Relaxed structures from a DFT study of these cases:
- the reaction Sn(CF3COO)* + CF3COOH(g) → Sn(CF3COO)2* + H* (on O) at a top Sn atom (originally bonded to 5 O) on bare rutile SnO2(110)
- a top Sn atom (originally bonded to 5 O) carrying 1 CF3COO (the surface has 1 H on its O atoms) on bare rutile SnO2(110)
- a top Sn atom (originally bonded to 5 O) carrying 2 CF3COO (the surface has 2 H on its O atoms) on bare rutile SnO2(110)

They can include metastable forms and reference structures, such as a clean host or a free molecule. Learned potentials proposed many of the starting structures, and made any amorphous part.

A slab (C4F6H2O100Sn48), relaxed in r2SCAN+rVV10 with the first 72 atoms held:
160
Lattice="11.7086 0 0 4.0184 10.9974 0 0 0 32.5" pbc="T T F"
O 7.163 0.916 6
O 9.784 2.749 6
O 12.405 4.582 6
O 3.318 6.415 6
O 5.939 8.248 6
O 8.56 10.081 6
Sn 5.852 0 7.164
Sn 8.473 1.833 7.164
Sn 11.095 3.666 7.164
Sn 13.716 5.498 7.164
Sn 4.628 7.331 7.164
Sn 7.25 9.164 7.164
O 9.682 0.104 7.285
O 4.644 1.728 7.286
O 12.303 1.937 7.285
O 7.265 3.561 7.286
O 3.216 3.77 7.285
O 9.886 5.394 7.286
O 5.837 5.603 7.285
O 12.507 7.226 7.286
O 8.458 7.436 7.285
O 3.42 9.059 7.286
O 11.079 9.269 7.285
O 6.041 10.892 7.286
Sn 11.706 0 7.57
Sn 2.619 1.833 7.57
Sn 5.24 3.666 7.57
Sn 7.861 5.498 7.57
Sn 10.482 7.331 7.57
Sn 13.104 9.164 7.57
O 7.163 0.916 8.616
O 9.784 2.749 8.616
O 12.405 4.582 8.616
O 3.318 6.415 8.616
O 5.939 8.248 8.616
O 8.56 10.08 8.616
O 11.706 0 9.556
O 2.619 1.833 9.556
O 5.24 3.666 9.556
O 7.861 5.499 9.556
O 10.482 7.332 9.556
O 13.103 9.165 9.556
Sn 7.163 0.916 10.634
Sn 9.784 2.749 10.634
Sn 12.405 4.582 10.634
Sn 3.317 6.415 10.634
Sn 5.939 8.248 10.634
Sn 8.56 10.081 10.634
O 9.226 0.756 10.745
O 5.099 1.077 10.744
O 11.847 2.589 10.745
O 7.72 2.91 10.744
O 2.76 4.421 10.745
O 10.341 4.743 10.744
O 5.381 6.254 10.745
O 12.962 6.576 10.744
O 8.002 8.087 10.745
O 3.875 8.409 10.744
O 10.623 9.92 10.745
O 6.496 10.242 10.744
Sn 1.308 0.916 10.898
Sn 3.929 2.749 10.898
Sn 6.551 4.582 10.898
Sn 9.172 6.415 10.898
Sn 11.793 8.248 10.898
Sn 14.414 10.081 10.898
O 11.706 0 12.166
O 2.619 1.833 12.166
O 5.24 3.666 12.166
O 7.861 5.498 12.166
O 10.482 7.331 12.166
O 13.104 9.164 12.166
O 7.154 0.938 12.718
O 9.798 2.763 12.727
O 12.426 4.581 12.747
O 3.308 6.391 12.746
O 5.917 8.24 12.721
O 8.548 10.101 12.714
Sn 5.853 0.002 13.981
Sn 8.483 1.841 13.987
Sn 11.106 3.677 14.032
Sn 4.607 7.32 14.025
Sn 7.242 9.161 13.969
O 9.636 0.161 14.114
O 7.304 3.512 14.145
O 9.926 5.348 14.143
Sn 13.715 5.502 14.079
O 5.802 5.653 14.148
O 8.419 7.5 14.108
O 3.449 9.004 14.137
O 11.035 9.333 14.117
O 6.076 10.839 14.145
O 4.678 1.678 14.174
Sn 2.611 1.828 14.227
O 12.269 1.984 14.155
Sn 5.249 3.672 14.226
O 3.189 3.809 14.2
Sn 7.869 5.509 14.227
O 12.539 7.18 14.161
Sn 15.712 10.992 14.226
Sn 10.481 7.339 14.25
Sn 13.098 9.167 14.252
O 7.154 0.92 15.323
O 9.769 2.736 15.342
O 5.959 8.252 15.318
O 8.555 10.085 15.321
O 12.406 4.559 15.383
O 3.342 6.413 15.399
O 7.87 5.547 16.235
O 15.687 10.979 16.233
O 2.616 1.768 16.276
O 5.302 3.656 16.269
O 10.427 7.406 16.262
O 13.061 9.227 16.265
Sn 7.161 0.917 17.303
Sn 9.773 2.757 17.349
Sn 5.937 8.257 17.299
Sn 8.558 10.081 17.3
Sn 12.392 4.601 17.432
O 12.977 6.542 17.421
O 11.809 2.608 17.514
Sn 3.919 2.769 17.527
O 2.758 4.435 17.49
O 10.333 4.691 17.469
Sn 3.306 6.437 17.467
O 3.94 8.404 17.498
O 9.172 0.822 17.607
Sn 1.229 0.88 17.609
O 5.105 1.062 17.589
O 7.713 2.864 17.587
Sn 6.607 4.64 17.62
O 5.379 6.309 17.567
O 7.95 8.158 17.627
O 10.562 10.004 17.635
O 6.535 10.222 17.59
Sn 9.191 6.424 17.713
Sn 11.799 8.235 17.704
Sn 14.393 10.07 17.722
O 5.239 3.642 18.849
O 11.702 0.013 18.866
O 2.644 1.812 18.853
O 7.864 5.492 18.867
O 10.486 7.338 18.88
O 13.082 9.17 18.881
O 12.391 4.553 19.504
O 3.186 6.623 19.53
H 4.759 4.149 19.59
H 2.242 2.245 19.661
F 9.862 2.868 19.757
C 12.076 3.599 20.299
C 3.319 5.867 20.548
O 3.874 4.78 20.649
O 1.077 2.704 20.72
C 10.589 3.605 20.747
F 10.05 4.798 20.786
F 13.028 6.397 21.698
C 2.655 6.479 21.813
F 10.378 2.965 21.87
F 2.988 7.763 21.947
F 3.02 5.826 22.913

A slab (C4F6H2O100Sn48), relaxed in r2SCAN+rVV10 with the first 72 atoms held:
160
Lattice="11.7086 0 0 4.0184 10.9974 0 0 0 32.5" pbc="T T F"
O 7.163 0.916 6
O 9.784 2.749 6
O 12.405 4.582 6
O 3.318 6.415 6
O 5.939 8.248 6
O 8.56 10.081 6
Sn 5.852 0 7.164
Sn 8.473 1.833 7.164
Sn 11.095 3.666 7.164
Sn 13.716 5.498 7.164
Sn 4.628 7.331 7.164
Sn 7.25 9.164 7.164
O 9.682 0.104 7.285
O 4.644 1.728 7.286
O 12.303 1.937 7.285
O 7.265 3.561 7.286
O 3.216 3.77 7.285
O 9.886 5.394 7.286
O 5.837 5.603 7.285
O 12.507 7.226 7.286
O 8.458 7.436 7.285
O 3.42 9.059 7.286
O 11.079 9.269 7.285
O 6.041 10.892 7.286
Sn 11.706 0 7.57
Sn 2.619 1.833 7.57
Sn 5.24 3.666 7.57
Sn 7.861 5.498 7.57
Sn 10.482 7.331 7.57
Sn 13.104 9.164 7.57
O 7.163 0.916 8.616
O 9.784 2.749 8.616
O 12.405 4.582 8.616
O 3.318 6.415 8.616
O 5.939 8.248 8.616
O 8.56 10.08 8.616
O 11.706 0 9.556
O 2.619 1.833 9.556
O 5.24 3.666 9.556
O 7.861 5.499 9.556
O 10.482 7.332 9.556
O 13.103 9.165 9.556
Sn 7.163 0.916 10.634
Sn 9.784 2.749 10.634
Sn 12.405 4.582 10.634
Sn 3.317 6.415 10.634
Sn 5.939 8.248 10.634
Sn 8.56 10.081 10.634
O 9.226 0.756 10.745
O 5.099 1.077 10.744
O 11.847 2.589 10.745
O 7.72 2.91 10.744
O 2.76 4.421 10.745
O 10.341 4.743 10.744
O 5.381 6.254 10.745
O 12.962 6.576 10.744
O 8.002 8.087 10.745
O 3.875 8.409 10.744
O 10.623 9.92 10.745
O 6.496 10.242 10.744
Sn 1.308 0.916 10.898
Sn 3.929 2.749 10.898
Sn 6.551 4.582 10.898
Sn 9.172 6.415 10.898
Sn 11.793 8.248 10.898
Sn 14.414 10.081 10.898
O 11.706 0 12.166
O 2.619 1.833 12.166
O 5.24 3.666 12.166
O 7.861 5.498 12.166
O 10.482 7.331 12.166
O 13.104 9.164 12.166
O 7.155 0.945 12.724
O 9.79 2.805 12.748
O 12.413 4.605 12.701
O 5.916 8.24 12.719
O 8.548 10.105 12.717
O 3.276 6.4 12.752
Sn 5.848 0.016 13.982
Sn 8.486 1.855 13.981
Sn 4.598 7.316 14
Sn 7.241 9.164 13.967
O 9.64 0.18 14.095
O 12.257 1.976 14.106
Sn 11.144 3.714 14.053
Sn 13.664 5.481 14.112
O 8.417 7.503 14.114
O 11.025 9.344 14.12
Sn 11.698 0.009 14.236
O 4.677 1.679 14.198
Sn 2.592 1.845 14.234
O 7.284 3.506 14.209
O 3.191 3.807 14.171
O 9.905 5.368 14.172
Sn 7.861 5.51 14.215
O 5.805 5.646 14.16
O 12.532 7.219 14.193
Sn 10.479 7.345 14.239
O 3.452 9.014 14.174
Sn 13.095 9.193 14.222
O 6.077 10.832 14.169
Sn 5.223 3.674 14.257
O 7.168 0.911 15.341
O 5.994 8.208 15.309
O 8.574 10.072 15.325
O 9.784 2.736 15.357
O 12.386 4.568 15.365
O 3.384 6.351 15.359
O 7.89 5.492 16.243
O 13.029 9.353 16.232
O 11.641 0.092 16.259
O 2.55 1.805 16.264
O 10.369 7.475 16.277
O 5.165 3.705 16.357
O 13.033 6.704 17.247
Sn 7.128 0.918 17.319
Sn 9.727 2.755 17.315
Sn 5.96 8.231 17.287
O 3.948 8.395 17.309
Sn 8.556 10.102 17.296
Sn 3.334 6.425 17.372
O 6.558 10.161 17.533
O 5.095 1.076 17.588
Sn 3.728 2.816 17.641
O 7.68 2.875 17.608
Sn 6.568 4.626 17.641
O 5.397 6.308 17.589
Sn 11.816 8.321 17.58
Sn 1.294 0.808 17.694
O 9.129 0.824 17.686
O 10.4 4.618 17.685
Sn 9.185 6.372 17.657
O 8.011 8.141 17.699
O 10.541 9.978 17.733
Sn 14.426 10.065 17.694
O 2.592 4.562 17.786
O 11.615 2.375 17.933
Sn 12.264 5.258 18.4
O 10.833 6.903 18.749
O 2.568 1.789 18.877
H 11.743 2.657 18.872
O 5.184 3.661 18.925
O 7.872 5.481 18.863
O 13.109 9.13 18.852
O 4.128 10.751 18.883
O 3.414 6.835 19.467
H 4.826 4.075 19.724
O 12.259 3.844 19.904
O 13.001 6.404 20.087
C 14.123 6.925 20.223
C 1.616 3.555 20.646
O 2.681 4.108 20.673
F 12.163 1.512 21.102
F 3.471 8.746 21.315
C 14.355 7.724 21.526
C 1.286 2.41 21.635
F 2.391 1.795 22.031
F 13.214 8.179 22.027
F 3.211 6.9 22.427
F 12.396 2.946 22.713

A slab (C4F6H2O100Sn48), relaxed in r2SCAN+rVV10 with the first 72 atoms held:
160
Lattice="11.7086 0 0 4.0184 10.9974 0 0 0 32.5" pbc="T T F"
O 7.163 0.916 6
O 9.784 2.749 6
O 12.405 4.582 6
O 3.318 6.415 6
O 5.939 8.248 6
O 8.56 10.081 6
Sn 5.852 0 7.164
Sn 8.473 1.833 7.164
Sn 11.095 3.666 7.164
Sn 13.716 5.498 7.164
Sn 4.628 7.331 7.164
Sn 7.25 9.164 7.164
O 9.682 0.104 7.285
O 4.644 1.728 7.286
O 12.303 1.937 7.285
O 7.265 3.561 7.286
O 3.216 3.77 7.285
O 9.886 5.394 7.286
O 5.837 5.603 7.285
O 12.507 7.226 7.286
O 8.458 7.436 7.285
O 3.42 9.059 7.286
O 11.079 9.269 7.285
O 6.041 10.892 7.286
Sn 11.706 0 7.57
Sn 2.619 1.833 7.57
Sn 5.24 3.666 7.57
Sn 7.861 5.498 7.57
Sn 10.482 7.331 7.57
Sn 13.104 9.164 7.57
O 7.163 0.916 8.616
O 9.784 2.749 8.616
O 12.405 4.582 8.616
O 3.318 6.415 8.616
O 5.939 8.248 8.616
O 8.56 10.08 8.616
O 11.706 0 9.556
O 2.619 1.833 9.556
O 5.24 3.666 9.556
O 7.861 5.499 9.556
O 10.482 7.332 9.556
O 13.103 9.165 9.556
Sn 7.163 0.916 10.634
Sn 9.784 2.749 10.634
Sn 12.405 4.582 10.634
Sn 3.317 6.415 10.634
Sn 5.939 8.248 10.634
Sn 8.56 10.081 10.634
O 9.226 0.756 10.745
O 5.099 1.077 10.744
O 11.847 2.589 10.745
O 7.72 2.91 10.744
O 2.76 4.421 10.745
O 10.341 4.743 10.744
O 5.381 6.254 10.745
O 12.962 6.576 10.744
O 8.002 8.087 10.745
O 3.875 8.409 10.744
O 10.623 9.92 10.745
O 6.496 10.242 10.744
Sn 1.308 0.916 10.898
Sn 3.929 2.749 10.898
Sn 6.551 4.582 10.898
Sn 9.172 6.415 10.898
Sn 11.793 8.248 10.898
Sn 14.414 10.081 10.898
O 11.706 0 12.166
O 2.619 1.833 12.166
O 5.24 3.666 12.166
O 7.861 5.498 12.166
O 10.482 7.331 12.166
O 13.104 9.164 12.166
O 7.153 0.944 12.72
O 9.809 2.793 12.743
O 12.411 4.602 12.706
O 5.905 8.259 12.72
O 8.545 10.106 12.715
O 3.272 6.399 12.758
Sn 5.848 0.016 13.978
Sn 8.487 1.856 13.974
Sn 4.598 7.313 14.007
Sn 7.24 9.163 13.963
O 9.639 0.174 14.089
Sn 11.144 3.716 14.063
Sn 13.665 5.484 14.119
O 5.807 5.66 14.116
O 8.412 7.503 14.113
O 11.025 9.344 14.117
Sn 11.694 0.002 14.216
O 4.669 1.674 14.196
O 12.272 1.974 14.157
O 7.292 3.506 14.174
Sn 5.228 3.683 14.237
O 3.18 3.801 14.168
O 9.903 5.368 14.181
Sn 7.855 5.508 14.232
O 12.529 7.217 14.194
Sn 10.474 7.346 14.238
O 3.449 9.008 14.166
Sn 13.092 9.19 14.225
O 6.083 10.844 14.203
Sn 2.603 1.848 14.252
O 7.163 0.907 15.333
O 9.79 2.72 15.341
O 5.984 8.228 15.312
O 8.57 10.068 15.319
O 12.389 4.575 15.376
O 3.387 6.347 15.381
O 11.635 0.039 16.233
O 13.038 9.338 16.236
O 5.182 3.741 16.269
O 7.849 5.498 16.258
O 10.362 7.489 16.273
O 2.597 1.823 16.353
Sn 7.129 0.924 17.313
Sn 9.732 2.739 17.304
O 13.059 6.705 17.256
Sn 5.964 8.227 17.289
Sn 8.571 10.084 17.286
Sn 3.351 6.401 17.404
O 3.952 8.403 17.369
Sn 1.27 0.794 17.585
O 9.146 0.8 17.632
O 5.084 1.054 17.581
Sn 3.86 2.886 17.64
O 7.702 2.861 17.567
O 10.379 4.619 17.574
O 5.406 6.317 17.577
Sn 9.173 6.359 17.633
Sn 11.824 8.313 17.58
O 6.562 10.178 17.561
Sn 6.541 4.594 17.744
O 8.008 8.147 17.702
O 10.556 9.979 17.732
Sn 14.417 10.057 17.714
O 11.711 2.435 17.79
O 2.545 4.525 17.857
Sn 12.228 5.231 18.331
O 10.852 6.877 18.72
H 11.754 2.673 18.755
O 2.617 1.745 18.916
O 5.181 3.672 18.882
O 7.913 5.474 18.882
O 13.107 9.119 18.869
O 4.105 10.869 18.875
O 3.451 6.807 19.493
H 2.358 2.072 19.785
O 11.847 3.834 19.85
F 9.49 2.393 19.959
O 13.095 6.141 20.095
C 2.471 6.728 20.268
C 10.911 4.089 20.764
C 10.169 2.778 21.11
O 10.596 5.136 21.234
F 10.991 1.781 21.418
F 3.62 8.295 21.643
C 14.36 7.385 21.659
F 9.275 2.929 22.057
F 13.233 7.956 22.065
F 2.984 6.422 22.537

A slab (C4F6H2O100Sn48), relaxed in r2SCAN+rVV10 with the first 72 atoms held:
160
Lattice="11.7086 0 0 4.0184 10.9974 0 0 0 32.5" pbc="T T F"
O 7.163 0.916 6
O 9.784 2.749 6
O 12.405 4.582 6
O 3.318 6.415 6
O 5.939 8.248 6
O 8.56 10.081 6
Sn 5.852 0 7.164
Sn 8.473 1.833 7.164
Sn 11.095 3.666 7.164
Sn 13.716 5.498 7.164
Sn 4.628 7.331 7.164
Sn 7.25 9.164 7.164
O 9.682 0.104 7.285
O 4.644 1.728 7.286
O 12.303 1.937 7.285
O 7.265 3.561 7.286
O 3.216 3.77 7.285
O 9.886 5.394 7.286
O 5.837 5.603 7.285
O 12.507 7.226 7.286
O 8.458 7.436 7.285
O 3.42 9.059 7.286
O 11.079 9.269 7.285
O 6.041 10.892 7.286
Sn 11.706 0 7.57
Sn 2.619 1.833 7.57
Sn 5.24 3.666 7.57
Sn 7.861 5.498 7.57
Sn 10.482 7.331 7.57
Sn 13.104 9.164 7.57
O 7.163 0.916 8.616
O 9.784 2.749 8.616
O 12.405 4.582 8.616
O 3.318 6.415 8.616
O 5.939 8.248 8.616
O 8.56 10.08 8.616
O 11.706 0 9.556
O 2.619 1.833 9.556
O 5.24 3.666 9.556
O 7.861 5.499 9.556
O 10.482 7.332 9.556
O 13.103 9.165 9.556
Sn 7.163 0.916 10.634
Sn 9.784 2.749 10.634
Sn 12.405 4.582 10.634
Sn 3.317 6.415 10.634
Sn 5.939 8.248 10.634
Sn 8.56 10.081 10.634
O 9.226 0.756 10.745
O 5.099 1.077 10.744
O 11.847 2.589 10.745
O 7.72 2.91 10.744
O 2.76 4.421 10.745
O 10.341 4.743 10.744
O 5.381 6.254 10.745
O 12.962 6.576 10.744
O 8.002 8.087 10.745
O 3.875 8.409 10.744
O 10.623 9.92 10.745
O 6.496 10.242 10.744
Sn 1.308 0.916 10.898
Sn 3.929 2.749 10.898
Sn 6.551 4.582 10.898
Sn 9.172 6.415 10.898
Sn 11.793 8.248 10.898
Sn 14.414 10.081 10.898
O 11.706 0 12.166
O 2.619 1.833 12.166
O 5.24 3.666 12.166
O 7.861 5.498 12.166
O 10.482 7.331 12.166
O 13.104 9.164 12.166
O 7.17 0.929 12.719
O 9.795 2.731 12.73
O 3.328 6.397 12.731
O 5.926 8.242 12.719
O 8.559 10.082 12.712
O 12.424 4.555 12.75
Sn 5.859 0.001 13.972
Sn 8.485 1.829 14.025
Sn 11.081 3.651 14.015
Sn 2.025 5.504 14.023
Sn 4.623 7.324 14.023
Sn 7.244 9.16 13.973
O 9.643 0.146 14.141
O 4.679 1.673 14.139
O 7.314 3.502 14.116
O 9.936 5.345 14.132
O 5.804 5.656 14.135
O 12.538 7.162 14.128
O 8.414 7.49 14.128
O 3.46 9.002 14.123
O 11.048 9.331 14.124
O 6.076 10.839 14.13
Sn 2.629 1.814 14.249
O 12.287 2.004 14.204
Sn 5.251 3.668 14.221
O 3.161 3.806 14.201
Sn 7.87 5.49 14.246
Sn 10.467 7.359 14.222
Sn 15.718 10.993 14.233
Sn 13.111 9.148 14.256
O 7.152 0.895 15.319
O 5.948 8.27 15.32
O 8.563 10.076 15.311
O 9.806 2.719 15.372
O 12.335 4.678 15.41
O 3.311 6.427 15.372
H 11.765 5.402 15.733
O 5.307 3.64 16.219
O 10.526 7.313 16.23
O 4.012 10.957 16.242
O 2.675 1.702 16.306
O 7.886 5.487 16.252
O 13.115 9.115 16.272
Sn 7.195 0.891 17.304
Sn 5.951 8.213 17.305
Sn 8.585 10.047 17.295
Sn 9.827 2.751 17.42
O 2.697 4.362 17.352
O 10.485 4.704 17.382
Sn 3.329 6.341 17.417
O 9.212 0.771 17.541
O 7.74 2.826 17.503
O 5.408 6.27 17.483
Sn 1.273 0.845 17.621
O 5.141 1.006 17.592
Sn 3.988 2.769 17.552
O 7.985 8.11 17.566
O 3.939 8.325 17.568
O 10.601 9.952 17.589
O 6.56 10.17 17.622
O 11.907 2.607 17.677
Sn 6.594 4.562 17.715
Sn 9.222 6.362 17.661
O 12.987 6.447 17.666
Sn 11.821 8.202 17.722
Sn 14.417 10.033 17.73
Sn 12.447 4.532 18.12
O 5.186 3.68 18.837
O 2.703 1.751 18.884
O 7.955 5.419 18.87
O 10.485 7.298 18.861
O 13.105 9.14 18.899
O 4.059 10.951 18.87
O 9.688 2.914 19.529
O 3.477 6.133 19.54
H 2.48 2.156 19.732
O 2.05 4.412 19.895
O 11.271 4.483 19.941
C 10.253 3.805 20.208
C 3.033 5.146 20.167
C 3.744 4.792 21.497
F 4.969 5.286 21.548
F 3.8 3.462 21.645
C 9.646 4.087 21.606
F 8.436 3.555 21.726
F 9.575 5.394 21.824
F 10.449 3.54 22.534
F 3.029 5.296 22.512

A slab (C4F6H2O100Sn48), relaxed in r2SCAN+rVV10 with the first 72 atoms held:
160
Lattice="11.7086 0 0 4.0184 10.9974 0 0 0 32.5" pbc="T T F"
O 7.163 0.916 6
O 9.784 2.749 6
O 12.405 4.582 6
O 3.318 6.415 6
O 5.939 8.248 6
O 8.56 10.081 6
Sn 5.852 0 7.164
Sn 8.473 1.833 7.164
Sn 11.095 3.666 7.164
Sn 13.716 5.498 7.164
Sn 4.628 7.331 7.164
Sn 7.25 9.164 7.164
O 9.682 0.104 7.285
O 4.644 1.728 7.286
O 12.303 1.937 7.285
O 7.265 3.561 7.286
O 3.216 3.77 7.285
O 9.886 5.394 7.286
O 5.837 5.603 7.285
O 12.507 7.226 7.286
O 8.458 7.436 7.285
O 3.42 9.059 7.286
O 11.079 9.269 7.285
O 6.041 10.892 7.286
Sn 11.706 0 7.57
Sn 2.619 1.833 7.57
Sn 5.24 3.666 7.57
Sn 7.861 5.498 7.57
Sn 10.482 7.331 7.57
Sn 13.104 9.164 7.57
O 7.163 0.916 8.616
O 9.784 2.749 8.616
O 12.405 4.582 8.616
O 3.318 6.415 8.616
O 5.939 8.248 8.616
O 8.56 10.08 8.616
O 11.706 0 9.556
O 2.619 1.833 9.556
O 5.24 3.666 9.556
O 7.861 5.499 9.556
O 10.482 7.332 9.556
O 13.103 9.165 9.556
Sn 7.163 0.916 10.634
Sn 9.784 2.749 10.634
Sn 12.405 4.582 10.634
Sn 3.317 6.415 10.634
Sn 5.939 8.248 10.634
Sn 8.56 10.081 10.634
O 9.226 0.756 10.745
O 5.099 1.077 10.744
O 11.847 2.589 10.745
O 7.72 2.91 10.744
O 2.76 4.421 10.745
O 10.341 4.743 10.744
O 5.381 6.254 10.745
O 12.962 6.576 10.744
O 8.002 8.087 10.745
O 3.875 8.409 10.744
O 10.623 9.92 10.745
O 6.496 10.242 10.744
Sn 1.308 0.916 10.898
Sn 3.929 2.749 10.898
Sn 6.551 4.582 10.898
Sn 9.172 6.415 10.898
Sn 11.793 8.248 10.898
Sn 14.414 10.081 10.898
O 11.706 0 12.166
O 2.619 1.833 12.166
O 5.24 3.666 12.166
O 7.861 5.498 12.166
O 10.482 7.331 12.166
O 13.104 9.164 12.166
O 7.174 0.929 12.714
O 9.829 2.749 12.743
O 12.415 4.551 12.749
O 3.312 6.374 12.737
O 5.928 8.233 12.714
O 8.559 10.084 12.709
Sn 8.506 1.83 13.997
Sn 13.68 5.512 14.031
Sn 4.619 7.311 14.005
Sn 7.252 9.151 13.964
Sn 9.888 10.987 13.965
O 9.648 0.139 14.13
O 4.682 1.662 14.119
O 7.327 3.499 14.11
Sn 11.109 3.667 14.102
O 9.925 5.34 14.137
O 5.796 5.64 14.135
O 12.534 7.181 14.126
O 8.418 7.489 14.12
O 3.463 8.993 14.112
O 11.048 9.324 14.12
O 6.087 10.825 14.13
Sn 2.631 1.802 14.238
O 12.295 1.975 14.195
Sn 5.279 3.645 14.221
Sn 7.869 5.493 14.239
Sn 10.48 7.331 14.239
Sn 4.014 10.982 14.225
O 3.184 3.818 14.311
Sn 13.11 9.155 14.25
O 7.156 0.9 15.309
O 5.953 8.259 15.308
O 8.569 10.077 15.312
O 9.792 2.673 15.377
O 12.426 4.589 15.411
O 3.311 6.447 15.37
H 2.895 4.216 16.071
O 5.342 3.568 16.229
O 7.822 5.523 16.242
O 10.46 7.399 16.242
O 4.021 10.933 16.232
O 2.711 1.706 16.299
O 13.127 9.127 16.268
O 2.822 4.348 17.05
O 10.326 4.684 17.212
Sn 7.205 0.868 17.289
Sn 5.98 8.229 17.287
Sn 8.611 10.009 17.288
Sn 9.787 2.726 17.422
Sn 3.352 6.468 17.407
O 11.893 2.608 17.516
Sn 12.332 4.582 17.546
O 5.403 6.294 17.468
O 9.201 0.755 17.563
Sn 1.276 0.852 17.587
O 5.168 0.953 17.645
Sn 4.06 2.663 17.595
O 7.712 2.803 17.556
Sn 9.199 6.364 17.647
O 13.031 6.459 17.561
O 7.986 8.108 17.609
O 3.985 8.392 17.588
O 10.622 9.94 17.599
O 6.582 10.182 17.6
Sn 6.579 4.568 17.701
Sn 11.823 8.195 17.7
Sn 14.421 10.053 17.733
O 5.149 3.716 18.84
O 10.507 7.259 18.836
O 0.027 0.019 18.857
O 2.7 1.732 18.88
O 7.927 5.428 18.86
O 13.142 9.084 18.88
O 9.836 2.956 19.506
O 2.127 4.282 19.455
O 3.438 6.114 19.459
H 2.382 2.313 19.589
O 11.419 4.58 19.608
C 2.965 5.051 19.954
C 10.514 3.862 20.068
C 3.463 4.699 21.376
F 3.472 3.369 21.535
C 10.2 4.105 21.567
F 4.675 5.172 21.612
F 9.98 5.398 21.782
F 9.145 3.409 21.971
F 11.266 3.725 22.29
F 2.61 5.22 22.267

A slab (C4F6H2O100Sn48), relaxed in r2SCAN+rVV10 with the first 72 atoms held:
160
Lattice="11.7086 0 0 4.0184 10.9974 0 0 0 32.5" pbc="T T F"
O 7.163 0.916 6
O 9.784 2.749 6
O 12.405 4.582 6
O 3.318 6.415 6
O 5.939 8.248 6
O 8.56 10.081 6
Sn 5.852 0 7.164
Sn 8.473 1.833 7.164
Sn 11.095 3.666 7.164
Sn 13.716 5.498 7.164
Sn 4.628 7.331 7.164
Sn 7.25 9.164 7.164
O 9.682 0.104 7.285
O 4.644 1.728 7.286
O 12.303 1.937 7.285
O 7.265 3.561 7.286
O 3.216 3.77 7.285
O 9.886 5.394 7.286
O 5.837 5.603 7.285
O 12.507 7.226 7.286
O 8.458 7.436 7.285
O 3.42 9.059 7.286
O 11.079 9.269 7.285
O 6.041 10.892 7.286
Sn 11.706 0 7.57
Sn 2.619 1.833 7.57
Sn 5.24 3.666 7.57
Sn 7.861 5.498 7.57
Sn 10.482 7.331 7.57
Sn 13.104 9.164 7.57
O 7.163 0.916 8.616
O 9.784 2.749 8.616
O 12.405 4.582 8.616
O 3.318 6.415 8.616
O 5.939 8.248 8.616
O 8.56 10.08 8.616
O 11.706 0 9.556
O 2.619 1.833 9.556
O 5.24 3.666 9.556
O 7.861 5.499 9.556
O 10.482 7.332 9.556
O 13.103 9.165 9.556
Sn 7.163 0.916 10.634
Sn 9.784 2.749 10.634
Sn 12.405 4.582 10.634
Sn 3.317 6.415 10.634
Sn 5.939 8.248 10.634
Sn 8.56 10.081 10.634
O 9.226 0.756 10.745
O 5.099 1.077 10.744
O 11.847 2.589 10.745
O 7.72 2.91 10.744
O 2.76 4.421 10.745
O 10.341 4.743 10.744
O 5.381 6.254 10.745
O 12.962 6.576 10.744
O 8.002 8.087 10.745
O 3.875 8.409 10.744
O 10.623 9.92 10.745
O 6.496 10.242 10.744
Sn 1.308 0.916 10.898
Sn 3.929 2.749 10.898
Sn 6.551 4.582 10.898
Sn 9.172 6.415 10.898
Sn 11.793 8.248 10.898
Sn 14.414 10.081 10.898
O 11.706 0 12.166
O 2.619 1.833 12.166
O 5.24 3.666 12.166
O 7.861 5.498 12.166
O 10.482 7.331 12.166
O 13.104 9.164 12.166
O 7.189 0.914 12.713
O 9.829 2.75 12.744
O 3.299 6.393 12.737
O 5.925 8.235 12.712
O 8.556 10.084 12.71
O 12.414 4.55 12.751
Sn 8.506 1.832 13.994
Sn 13.679 5.507 14.041
Sn 4.619 7.309 13.999
Sn 7.251 9.152 13.965
Sn 9.886 10.988 13.965
O 4.695 1.663 14.086
O 7.324 3.498 14.121
Sn 11.111 3.669 14.105
O 9.922 5.339 14.14
O 5.793 5.638 14.138
O 12.531 7.178 14.123
O 8.416 7.489 14.117
O 11.043 9.322 14.112
O 6.079 10.821 14.134
O 9.661 0.14 14.164
Sn 2.639 1.811 14.219
O 12.287 1.967 14.198
Sn 5.274 3.641 14.245
Sn 7.865 5.493 14.239
Sn 10.476 7.328 14.242
O 3.467 9.005 14.15
Sn 13.103 9.153 14.221
Sn 4.023 10.988 14.244
O 3.189 3.829 14.281
O 7.165 0.89 15.306
O 5.952 8.253 15.301
O 8.564 10.079 15.317
O 9.787 2.677 15.373
O 12.429 4.577 15.421
O 3.311 6.457 15.368
H 2.913 4.201 16.105
O 2.742 1.737 16.225
O 7.813 5.53 16.243
O 10.448 7.398 16.245
O 13.095 9.116 16.231
O 5.307 3.563 16.261
O 4.049 10.961 16.311
O 2.818 4.366 17.073
O 10.337 4.693 17.219
Sn 7.202 0.862 17.284
Sn 5.984 8.22 17.276
Sn 8.592 10.034 17.299
Sn 9.771 2.746 17.41
Sn 3.338 6.472 17.399
O 11.859 2.597 17.526
O 7.711 2.794 17.539
O 5.388 6.306 17.486
O 13.01 6.478 17.526
O 9.216 0.747 17.557
Sn 1.383 0.942 17.579
O 5.184 0.955 17.65
Sn 12.343 4.575 17.583
O 7.988 8.121 17.62
O 3.977 8.416 17.579
O 10.618 9.932 17.591
Sn 14.375 10.024 17.599
O 6.544 10.17 17.591
Sn 4.02 2.654 17.722
Sn 6.561 4.56 17.693
Sn 9.191 6.364 17.653
Sn 11.799 8.188 17.704
O 2.653 1.764 18.842
O 13.155 9.105 18.844
O 5.175 3.74 18.879
O 7.928 5.407 18.851
O 10.497 7.258 18.85
O 4.051 10.971 18.884
O 1.928 4.402 19.434
O 3.372 6.14 19.45
O 9.816 2.824 19.503
H 11.452 0.402 19.698
O 11.241 4.576 19.671
C 2.773 5.145 19.954
C 10.398 3.79 20.103
C 3.118 4.825 21.43
F 3.333 3.522 21.578
C 10.013 3.908 21.597
F 8.716 3.681 21.784
F 4.187 5.495 21.843
F 10.323 5.098 22.087
F 2.07 5.175 22.19
F 10.708 2.97 22.273
